Relaxed structures from a DFT study of these cases:
- a regular Si-Si bond with added 2 F near the interface of SiO2 on Si(001)
- a regular Si-Si bond near the interface of SiO2 on Si(001)

They can include metastable forms and reference structures, such as a clean host or a free molecule. Learned potentials proposed many of the starting structures, and made any amorphous part.

A periodic cell (F2H6O86Si166), relaxed in r2SCAN:
260
Lattice="12.1738 0 0 0 12.1738 0 -0.3008 0.1299 29.8115" pbc="T T T"
Si 9.337 11.242 0.127
O 3.803 1.385 0.158
O 5.594 5.914 0.27
F 9.277 7.165 0.294
O 10.365 10.017 0.369
Si 2.253 0.931 0.507
Si 12.002 7.678 0.482
Si 2.673 9.019 0.459
Si 7.024 6.61 0.639
Si 7.075 10.564 0.621
Si 5.271 1.92 0.673
Si 11.877 3.887 0.725
Si 4.124 5.444 0.793
Si 9.529 3.222 0.887
O 9.903 0.186 1.142
Si 2.346 11.017 1.7
Si 10.926 9.353 1.782
Si 6.088 0.087 1.917
Si 1.071 2.401 1.941
Si 8.275 4.951 1.873
Si 12.066 5.881 1.931
Si 7.083 8.58 1.937
Si 3.447 7.346 1.954
Si 4.695 3.645 2.126
Si 9.64 1.359 2.261
Si 0.474 10.398 3.107
Si 9.026 9.039 3.238
Si 4.16 11.58 3.174
Si 10.138 5.563 3.264
Si 1.661 6.653 3.315
Si 5.273 7.993 3.32
Si 7.764 0.677 3.443
Si 2.828 3.069 3.376
Si 6.572 4.275 3.362
Si 11.553 1.774 3.466
Si 3.496 1.187 4.62
Si 10.817 3.707 4.634
Si 1.047 8.565 4.562
Si 8.417 10.913 4.619
Si 2.308 4.904 4.73
Si 5.958 6.146 4.658
Si 9.598 7.317 4.714
Si 4.698 9.809 4.66
Si 12.089 12.077 4.704
Si 7.153 2.487 4.768
Si 1.722 0.568 6.04
Si 5.298 1.834 6.032
Si 9.025 3.075 6.047
Si 0.452 4.305 6.032
Si 4.154 5.51 6.042
Si 11.448 7.961 6.012
Si 2.869 9.153 5.986
Si 6.573 10.351 6
Si 10.217 11.531 6.021
Si 7.769 6.718 6.053
Si 9.63 1.22 7.364
Si 1.084 2.444 7.353
Si 4.735 3.668 7.393
Si 8.398 4.891 7.409
Si 12.052 6.131 7.387
Si 3.523 7.343 7.376
Si 7.168 8.543 7.404
Si 10.821 9.743 7.417
Si 2.307 10.944 7.411
Si 5.964 12.183 7.371
Si 7.796 0.632 8.725
Si 11.445 1.842 8.734
Si 2.905 3.065 8.732
Si 1.71 6.714 8.745
Si 4.144 11.561 8.745
Si 6.567 4.266 8.758
Si 10.232 5.512 8.752
Si 5.35 7.928 8.764
Si 8.996 9.133 8.778
Si 0.476 10.37 8.768
Si 3.526 1.236 10.086
Si 7.204 2.45 10.11
Si 10.861 3.68 10.105
Si 2.333 4.886 10.11
Si 5.954 6.086 10.133
Si 9.601 7.295 10.141
Si 1.084 8.531 10.101
Si 4.755 9.757 10.118
Si 8.4 10.991 10.101
Si 12.056 12.216 10.115
Si 5.361 1.837 11.441
Si 2.916 9.128 11.443
Si 1.71 0.649 11.477
Si 9.03 3.095 11.47
Si 0.532 4.263 11.475
Si 4.136 5.484 11.517
Si 7.781 6.67 11.514
Si 11.444 7.91 11.469
Si 6.579 10.389 11.467
Si 10.224 11.613 11.46
Si 9.652 1.288 12.823
Si 4.785 3.628 12.848
Si -0.063 6.087 12.82
Si 7.161 8.542 12.797
Si 10.807 9.757 12.777
Si 2.302 10.954 12.769
Si 5.965 12.219 12.832
Si 1.157 2.471 12.894
Si 8.418 4.857 12.925
Si 3.504 7.339 12.854
Si 8.968 9.185 14.129
Si 0.477 10.316 14.1
Si 4.11 11.545 14.135
Si 7.803 0.746 14.164
Si 11.468 1.884 14.218
Si 10.33 5.497 14.2
Si 5.344 7.971 14.173
Si 3.031 2.998 14.284
Si 6.553 4.22 14.289
Si 1.714 6.688 14.256
Si 8.349 11.061 15.435
Si -0.118 12.143 15.437
Si 5.955 6.161 15.505
Si 9.707 7.393 15.452
Si 3.571 1.094 15.635
Si 10.901 3.691 15.646
Si 2.5 4.881 15.598
Si 1.037 8.54 15.57
Si 4.745 9.776 15.558
Si 7.137 2.392 15.76
Si 7.926 6.592 16.665
Si 10.255 11.429 16.733
Si 1.763 0.097 16.826
Si 2.813 9.342 16.848
Si 6.416 10.932 16.767
Si 8.873 3.556 16.917
Si 0.676 4.305 16.909
Si 11.242 8.459 16.903
Si 5.525 1.049 17.001
Si 4.29 5.564 17.039
O 8.273 5.067 17.154
O 10.702 9.947 17.275
O 2.303 10.812 17.35
O 0.374 5.781 17.532
H 4.784 4.336 17.731
H 10.005 0.143 17.9
O 7.829 7.634 17.919
O 1.272 0.78 18.221
O 1.053 3.369 18.199
O 3.055 8.408 18.193
O 6.859 10.173 18.166
O 11.38 7.846 18.414
O 9.22 3.122 18.462
Si 4.139 7.291 18.689
Si 11.742 6.332 18.816
Si 7.013 8.697 18.814
O 10.391 5.479 18.986
O 5.527 8.086 18.982
Si 1.608 2.114 19.053
Si 4.632 1.363 19.216
O 3.221 2.208 19.239
Si 9.693 4.169 19.617
O 4.361 12.046 19.839
O 0.518 6.258 20.104
O 5.656 2.164 20.192
O 3.747 6.712 20.184
O 7.829 8.874 20.191
O 0.832 2.008 20.469
O 10.802 3.44 20.499
O 8.453 4.682 20.491
H 2.201 11.003 20.67
O 6.124 5.769 20.83
O 8.055 1.533 21.067
H 2.449 8.006 21.07
O 8.739 11.206 21.146
Si 3.526 11.427 21.111
O 10.64 0.911 21.178
Si 11.586 2.237 21.205
Si 4.756 6.385 21.438
Si 6.596 2.066 21.506
Si 8.178 9.734 21.514
Si 7.311 4.961 21.571
Si 0.619 6.891 21.585
Si 9.147 0.498 21.668
O 1.708 8.078 21.679
O 4.312 10.171 21.765
O 11.346 7.498 21.954
O 6.753 3.548 22.137
O 3.402 0.413 22.239
O 5.101 7.743 22.229
O 4.105 5.28 22.417
O 9.318 9.036 22.391
O 6.826 9.814 22.384
O 5.933 1.088 22.625
O 0.951 5.657 22.58
Si 5.325 9.287 22.646
O 11.845 2.722 22.727
O 7.799 5.858 22.832
Si 10.492 8.22 23.102
Si 4.423 1.166 23.236
O 4.009 2.72 23.232
O 10.013 4.621 23.208
O 9.05 0.62 23.284
Si 3.969 4.259 23.668
Si 11.071 3.586 23.857
Si 9.019 5.705 23.887
O 11.477 9.152 24
Si 1.188 5.358 24.144
O 9.805 7.104 24.072
O 5.096 9.424 24.251
O 11.368 0.3 24.374
O 2.533 4.508 24.355
Si 9.923 1 24.584
O 4.361 0.469 24.706
O -0.029 4.441 24.715
O 10.19 2.584 24.768
O 5.1 4.521 24.804
O 1.312 6.763 24.92
O 1.808 12.065 24.885
O 4.885 7.059 25.246
O 8.521 5.195 25.333
Si 5.549 8.51 25.515
Si 0.316 12.207 25.495
Si 11.304 9.435 25.595
O 7.181 8.468 25.657
O 9.692 9.583 25.713
Si 3.169 0.125 25.751
O 9.187 0.501 25.914
Si 5.027 5.629 25.988
O -0.118 10.771 26.137
Si 1.195 7.425 26.393
O -0.243 8.186 26.426
O 0.37 1.331 26.494
Si 8.296 9.319 26.477
O 2.35 8.539 26.596
O 2.964 1.402 26.736
O 3.356 11.019 26.714
Si 7.89 5.132 26.814
O 6.404 5.754 26.813
O 7.605 10.753 26.779
O 4.934 9.034 26.917
O 3.784 5.275 26.956
Si 8.331 12.151 27.159
O 7.608 3.615 27.276
Si 3.435 9.514 27.296
Si 1.587 1.933 27.418
O 1.745 3.554 27.529
O 1.366 6.201 27.456
O 7.238 1.067 27.626
Si 2.43 5.013 27.808
O 8.938 5.901 27.821
O 8.781 8.566 27.823
Si 7.301 2.493 28.393
O 9.305 11.858 28.413
Si 9.4 7.278 28.541
O 1.261 1.23 28.847
F 6.958 7.233 28.93
O 10.978 7.41 28.852
O 3.233 9.458 28.905
H -0.198 4.221 29.121
O 5.903 2.607 29.23
H 6.019 10.501 29.167
O 8.571 2.598 29.381
O 2.833 5.125 29.376
O 0.935 8.501 29.799

A periodic cell (F2H6O86Si166), relaxed in r2SCAN:
260
Lattice="12.1738 0 0 0 12.1738 0 -0.3008 0.1299 29.8115" pbc="T T T"
Si 9.337 11.243 0.127
O 3.803 1.386 0.158
O 5.594 5.915 0.27
F 9.276 7.166 0.295
O 10.365 10.018 0.369
Si 2.253 0.931 0.507
Si 12.002 7.679 0.483
Si 2.674 9.02 0.46
Si 7.025 6.61 0.638
Si 7.075 10.565 0.621
Si 5.271 1.921 0.673
Si 11.877 3.887 0.726
Si 4.125 5.444 0.794
Si 9.529 3.222 0.887
O 9.903 0.186 1.143
Si 2.346 11.017 1.7
Si 10.926 9.353 1.781
Si 6.088 0.087 1.917
Si 1.072 2.401 1.941
Si 8.275 4.951 1.873
Si 12.066 5.881 1.931
Si 7.083 8.581 1.937
Si 3.447 7.347 1.955
Si 4.695 3.645 2.127
Si 9.64 1.36 2.262
Si 0.474 10.398 3.108
Si 9.026 9.039 3.237
Si 4.16 11.58 3.174
Si 10.137 5.564 3.264
Si 1.661 6.653 3.315
Si 5.274 7.994 3.32
Si 7.764 0.677 3.443
Si 2.828 3.069 3.377
Si 6.572 4.275 3.362
Si 11.553 1.775 3.466
Si 3.496 1.188 4.621
Si 10.816 3.708 4.634
Si 1.047 8.566 4.562
Si 8.417 10.913 4.619
Si 2.308 4.904 4.731
Si 5.958 6.147 4.658
Si 9.598 7.318 4.714
Si 4.698 9.809 4.66
Si 12.089 12.077 4.704
Si 7.153 2.488 4.769
Si 1.722 0.568 6.041
Si 5.298 1.834 6.032
Si 9.024 3.076 6.047
Si 0.451 4.305 6.032
Si 4.154 5.51 6.043
Si 11.447 7.961 6.012
Si 2.869 9.154 5.986
Si 6.573 10.352 6
Si 10.217 11.531 6.021
Si 7.769 6.718 6.053
Si 9.63 1.22 7.364
Si 1.083 2.444 7.354
Si 4.734 3.668 7.394
Si 8.397 4.892 7.409
Si 12.052 6.132 7.387
Si 3.523 7.343 7.377
Si 7.168 8.543 7.404
Si 10.821 9.743 7.417
Si 2.307 10.944 7.412
Si 5.963 12.184 7.371
Si 7.795 0.632 8.726
Si 11.445 1.843 8.734
Si 2.904 3.065 8.732
Si 1.709 6.714 8.745
Si 4.143 11.562 8.745
Si 6.566 4.266 8.758
Si 10.231 5.512 8.752
Si 5.35 7.928 8.764
Si 8.996 9.133 8.778
Si 0.475 10.37 8.768
Si 3.526 1.237 10.086
Si 7.203 2.45 10.11
Si 10.861 3.68 10.105
Si 2.333 4.887 10.11
Si 5.954 6.086 10.133
Si 9.601 7.295 10.141
Si 1.084 8.531 10.101
Si 4.754 9.757 10.118
Si 8.4 10.991 10.102
Si 12.056 12.216 10.115
Si 5.36 1.837 11.441
Si 2.915 9.128 11.443
Si 1.71 0.649 11.477
Si 9.03 3.095 11.47
Si 0.532 4.263 11.475
Si 4.136 5.484 11.518
Si 7.78 6.671 11.514
Si 11.444 7.91 11.469
Si 6.579 10.389 11.467
Si 10.224 11.613 11.461
Si 9.652 1.288 12.823
Si 4.785 3.629 12.849
Si -0.063 6.087 12.821
Si 7.161 8.542 12.797
Si 10.806 9.757 12.777
Si 2.302 10.954 12.77
Si 5.965 12.218 12.832
Si 1.157 2.471 12.895
Si 8.418 4.857 12.926
Si 3.504 7.339 12.854
Si 8.968 9.185 14.13
Si 0.477 10.317 14.101
Si 4.11 11.544 14.135
Si 7.803 0.745 14.164
Si 11.468 1.884 14.218
Si 10.33 5.497 14.2
Si 5.344 7.971 14.173
Si 3.03 2.999 14.284
Si 6.553 4.22 14.289
Si 1.714 6.688 14.256
Si 8.349 11.061 15.435
Si -0.117 12.143 15.438
Si 5.956 6.161 15.505
Si 9.707 7.393 15.452
Si 3.572 1.094 15.635
Si 10.901 3.691 15.647
Si 2.5 4.881 15.598
Si 1.037 8.54 15.571
Si 4.745 9.776 15.558
Si 7.137 2.392 15.76
Si 7.926 6.592 16.665
Si 10.255 11.429 16.733
Si 1.764 0.097 16.826
Si 2.813 9.342 16.848
Si 6.416 10.932 16.767
Si 8.873 3.556 16.917
Si 0.676 4.305 16.909
Si 11.242 8.459 16.904
Si 5.525 1.049 17.001
Si 4.29 5.564 17.039
O 8.273 5.067 17.154
O 10.702 9.947 17.275
O 2.303 10.813 17.35
O 0.374 5.781 17.532
H 4.785 4.336 17.73
H 10.004 0.143 17.9
O 7.829 7.634 17.919
O 1.274 0.78 18.221
O 1.053 3.368 18.198
O 3.055 8.408 18.193
O 6.86 10.174 18.167
O 11.38 7.846 18.415
O 9.22 3.122 18.462
Si 4.14 7.292 18.689
Si 11.742 6.332 18.816
Si 7.014 8.697 18.814
O 10.39 5.479 18.985
O 5.527 8.087 18.981
Si 1.609 2.114 19.053
Si 4.633 1.364 19.216
O 3.221 2.208 19.239
Si 9.693 4.17 19.617
O 4.362 12.047 19.84
O 0.517 6.257 20.104
O 5.657 2.166 20.192
O 3.748 6.713 20.185
O 7.83 8.875 20.191
O 0.832 2.008 20.469
O 10.803 3.441 20.499
O 8.454 4.683 20.491
H 2.2 11.006 20.67
O 6.125 5.771 20.831
O 8.056 1.535 21.068
H 2.451 8.001 21.07
O 8.739 11.207 21.145
Si 3.526 11.428 21.112
O 10.64 0.912 21.178
Si 11.587 2.238 21.205
Si 4.757 6.386 21.438
Si 6.597 2.067 21.506
Si 8.179 9.735 21.513
Si 7.311 4.962 21.571
Si 0.618 6.892 21.585
Si 9.148 0.499 21.668
O 1.706 8.079 21.675
O 4.311 10.171 21.765
O 11.345 7.498 21.955
O 6.753 3.549 22.138
O 3.403 0.414 22.24
O 5.101 7.744 22.229
O 4.106 5.28 22.417
O 9.318 9.038 22.391
O 6.826 9.815 22.383
O 5.933 1.089 22.626
O 0.952 5.658 22.58
Si 5.325 9.288 22.646
O 11.846 2.724 22.727
O 7.799 5.859 22.833
Si 10.491 8.221 23.103
Si 4.423 1.167 23.237
O 4.008 2.721 23.233
O 10.014 4.623 23.208
O 9.051 0.619 23.284
Si 3.97 4.26 23.669
Si 11.072 3.587 23.857
Si 9.02 5.706 23.888
O 11.477 9.153 24
Si 1.189 5.359 24.144
O 9.805 7.105 24.072
O 5.097 9.425 24.251
O 11.369 0.301 24.374
O 2.533 4.51 24.355
Si 9.924 1 24.584
O 4.362 0.47 24.706
O -0.029 4.442 24.715
O 10.191 2.585 24.767
O 5.1 4.522 24.805
O 1.313 6.764 24.921
O 1.809 12.066 24.886
O 4.885 7.06 25.247
O 8.521 5.195 25.333
Si 5.549 8.511 25.515
Si 0.316 12.207 25.495
Si 11.304 9.436 25.596
O 7.181 8.469 25.658
O 9.692 9.583 25.714
Si 3.17 0.126 25.752
O 9.189 0.502 25.914
Si 5.028 5.63 25.988
O -0.117 10.772 26.137
Si 1.195 7.426 26.393
O -0.243 8.187 26.427
O 0.37 1.332 26.494
Si 8.297 9.321 26.478
O 2.35 8.541 26.597
O 2.965 1.404 26.736
O 3.356 11.021 26.715
Si 7.891 5.133 26.814
O 6.405 5.755 26.812
O 7.606 10.754 26.779
O 4.934 9.035 26.917
O 3.785 5.276 26.957
Si 8.332 12.152 27.159
O 7.608 3.616 27.277
Si 3.435 9.516 27.296
Si 1.587 1.935 27.418
O 1.746 3.555 27.529
O 1.367 6.202 27.457
O 7.238 1.069 27.626
Si 2.431 5.014 27.808
O 8.938 5.903 27.821
O 8.782 8.568 27.825
Si 7.301 2.494 28.393
O 9.305 11.86 28.414
Si 9.4 7.28 28.542
O 1.261 1.232 28.847
F 6.958 7.233 28.93
O 10.978 7.412 28.854
O 3.234 9.46 28.906
H -0.198 4.22 29.122
O 5.903 2.608 29.231
H 6.019 10.501 29.167
O 8.572 2.598 29.381
O 2.833 5.126 29.377
O 0.936 8.501 29.799

A periodic cell (F2H6O86Si166), relaxed in r2SCAN:
260
Lattice="12.1738 0 0 0 12.1738 0 -0.3008 0.1299 29.8115" pbc="T T T"
Si 9.393 11.24 0.135
O 3.777 1.364 0.193
O 5.817 6.081 0.175
Si 2.525 8.962 0.375
O 10.369 9.979 0.388
Si 2.22 0.922 0.506
Si 11.841 7.589 0.567
Si 7.112 10.577 0.627
Si 5.258 1.891 0.667
Si 11.88 3.878 0.703
Si 4.34 5.537 0.696
Si 7.237 6.686 0.746
Si 9.52 3.216 0.802
O 9.961 0.164 1.169
Si 2.3 10.98 1.649
Si 10.886 9.334 1.828
Si 6.088 0.078 1.92
Si 1.082 2.418 1.935
Si 8.387 4.961 1.904
Si 3.473 7.358 1.873
Si 12.101 5.824 1.991
Si 7.116 8.642 2.012
Si 4.777 3.702 2.054
Si 9.647 1.384 2.224
Si 0.466 10.383 3.104
Si 4.138 11.562 3.135
Si 2.882 3.121 3.312
Si 6.624 4.304 3.346
Si 10.192 5.552 3.328
Si 1.725 6.64 3.29
Si 5.259 8.026 3.304
Si 9.031 9.081 3.308
Si 7.776 0.699 3.427
Si 11.551 1.805 3.457
Si 1.076 8.555 4.543
Si 3.511 1.212 4.561
Si 5.967 6.17 4.637
Si 8.425 10.96 4.648
Si 10.839 3.702 4.68
Si 2.346 4.906 4.724
Si 9.617 7.328 4.738
Si 4.692 9.828 4.657
Si 12.088 12.091 4.681
Si 7.175 2.508 4.758
Si 1.735 0.594 6
Si 5.307 1.845 6.003
Si 0.488 4.314 6.039
Si 4.179 5.52 6.04
Si 11.478 7.965 6.013
Si 2.875 9.163 5.985
Si 6.572 10.373 5.999
Si 10.235 11.557 6.033
Si 9.032 3.081 6.065
Si 7.773 6.732 6.052
Si 9.641 1.233 7.383
Si 1.104 2.45 7.351
Si 4.749 3.672 7.384
Si 8.401 4.904 7.411
Si 12.073 6.139 7.391
Si 3.536 7.352 7.373
Si 7.174 8.56 7.399
Si 10.841 9.755 7.411
Si 2.313 10.97 7.389
Si 5.965 12.204 7.365
Si 7.798 0.642 8.727
Si 11.462 1.858 8.737
Si 2.92 3.074 8.73
Si 10.242 5.523 8.748
Si 1.725 6.726 8.748
Si 4.145 11.578 8.736
Si 6.573 4.272 8.759
Si 5.358 7.941 8.761
Si 9.008 9.146 8.769
Si 0.489 10.392 8.761
Si 12.064 0.055 10.117
Si 3.533 1.246 10.088
Si 7.21 2.459 10.113
Si 10.87 3.693 10.105
Si 2.342 4.895 10.109
Si 5.959 6.096 10.13
Si 9.609 7.308 10.135
Si 1.094 8.549 10.095
Si 4.757 9.771 10.112
Si 8.405 10.999 10.098
Si 5.366 1.845 11.443
Si 2.921 9.142 11.442
Si 1.716 0.66 11.48
Si 9.037 3.103 11.47
Si 0.539 4.276 11.475
Si 4.141 5.495 11.518
Si 7.787 6.681 11.509
Si 11.451 7.926 11.464
Si 6.582 10.398 11.463
Si 10.227 11.626 11.459
Si 9.654 1.296 12.825
Si 4.785 3.638 12.848
Si -0.059 6.101 12.817
Si 7.164 8.552 12.793
Si 10.808 9.77 12.776
Si 2.306 10.964 12.773
Si 5.969 12.226 12.832
Si 1.159 2.482 12.896
Si 8.421 4.868 12.921
Si 3.506 7.35 12.854
Si 8.968 9.197 14.13
Si 0.478 10.328 14.102
Si 4.114 11.555 14.138
Si 7.804 0.751 14.168
Si 11.469 1.896 14.22
Si 10.332 5.509 14.196
Si 5.347 7.983 14.17
Si 3.03 3.01 14.285
Si 6.555 4.229 14.283
Si 1.714 6.698 14.257
Si 9.707 7.403 15.45
Si 8.347 11.068 15.445
Si -0.119 12.154 15.44
Si 5.954 6.17 15.496
Si 3.569 1.105 15.637
Si 10.897 3.704 15.646
Si 2.493 4.888 15.602
Si 1.034 8.549 15.571
Si 4.75 9.787 15.561
Si 7.131 2.399 15.756
Si 7.923 6.6 16.657
Si 10.257 11.435 16.738
Si 1.759 0.111 16.831
Si 2.812 9.356 16.84
Si 6.417 10.938 16.786
Si 8.865 3.562 16.911
Si 0.667 4.314 16.917
Si 11.24 8.463 16.909
Si 5.519 1.064 17.007
Si 4.288 5.576 17.029
O 8.267 5.074 17.144
O 10.707 9.954 17.278
O 2.302 10.825 17.346
O 0.376 5.788 17.55
H 4.784 4.35 17.725
H 10.008 0.149 17.906
O 7.826 7.64 17.911
O 1.266 0.783 18.231
O 1.022 3.368 18.205
O 3.053 8.424 18.183
O 6.86 10.174 18.184
O 11.367 7.846 18.42
O 9.195 3.123 18.457
Si 4.131 7.301 18.675
Si 11.724 6.331 18.826
Si 7.013 8.69 18.822
O 10.374 5.472 18.975
O 5.524 8.082 18.981
Si 1.579 2.121 19.068
Si 4.607 1.391 19.215
O 3.192 2.231 19.255
Si 9.664 4.171 19.614
O 4.331 12.068 19.819
O 0.475 6.248 20.132
O 5.631 2.181 20.197
O 3.715 6.712 20.156
O 7.833 8.836 20.202
O 0.79 2.011 20.479
O 10.758 3.433 20.506
O 8.424 4.697 20.48
H 2.158 11.039 20.64
O 6.083 5.751 20.827
O 8.027 1.522 21.062
H 2.369 7.968 21.098
O 8.697 11.184 21.115
Si 3.496 11.428 21.078
O 10.599 0.886 21.153
Si 11.532 2.22 21.207
Si 4.709 6.373 21.416
Si 6.576 2.07 21.507
Si 8.154 9.716 21.523
Si 7.284 4.965 21.568
Si 0.545 6.849 21.628
Si 9.109 0.47 21.65
O 4.273 10.137 21.668
O 1.668 8.002 21.756
O 11.27 7.472 21.97
O 6.747 3.548 22.141
O 3.397 0.375 22.245
O 5.059 7.726 22.211
O 4.022 5.269 22.371
O 9.294 9.068 22.445
O 6.78 9.798 22.359
O 5.911 1.096 22.627
O 0.822 5.604 22.623
Si 5.27 9.28 22.593
O 11.743 2.676 22.743
O 7.77 5.87 22.823
Si 10.455 8.21 23.14
Si 4.4 1.167 23.23
O 3.958 2.714 23.198
O 9.005 0.553 23.269
O 9.967 4.621 23.264
Si 3.906 4.256 23.63
Si 10.982 3.53 23.89
Si 8.955 5.702 23.919
O 11.512 9.095 24.014
O 9.735 7.11 24.112
Si 1.092 5.288 24.179
O 4.989 9.456 24.185
O 2.478 4.496 24.335
O 11.315 0.328 24.39
Si 9.832 0.948 24.593
O 4.35 0.501 24.715
O 5.059 4.541 24.735
O 10.054 2.541 24.776
O -0.073 4.313 24.755
O 1.788 12.181 24.846
O 1.149 6.683 24.981
O 4.935 7.081 25.197
O 8.395 5.175 25.338
Si 5.522 8.567 25.438
Si 0.303 0.117 25.479
O 7.153 8.578 25.46
Si 11.348 9.502 25.585
O 9.736 9.72 25.639
Si 3.14 0.169 25.743
O 9.077 0.394 25.896
Si 4.99 5.644 25.923
O -0.068 10.839 26.112
Si 8.38 9.179 26.34
Si 1.16 7.435 26.409
O 2.383 8.5 26.443
O 0.355 1.409 26.486
O -0.199 8.329 26.524
O 3.28 11.03 26.672
O 2.951 1.432 26.753
Si 7.735 4.912 26.793
O 3.688 5.338 26.814
F 10.793 6.126 26.82
O 6.305 5.658 26.854
O 4.915 9.08 26.855
O 7.745 10.518 27.016
O 7.388 3.358 27.073
Si 3.386 9.508 27.212
Si 8.372 12.002 27.221
O 8.954 7.993 27.254
Si 1.576 1.986 27.425
O 1.748 3.607 27.567
O 1.37 6.282 27.551
O 7.227 0.854 27.729
Si 2.443 5.072 27.798
Si 9.752 6.738 27.848
O 8.723 5.471 27.962
Si 7.235 2.359 28.333
O 9.429 11.876 28.438
O 1.24 1.268 28.845
O 3.074 9.394 28.806
H -0.162 4.282 29.12
O 5.852 2.51 29.18
O 10.557 7.182 29.17
H 6.031 10.461 29.199
O 8.511 2.659 29.285
O 3.032 5.186 29.305
F 7.644 7.403 29.255
O 0.752 8.432 29.786
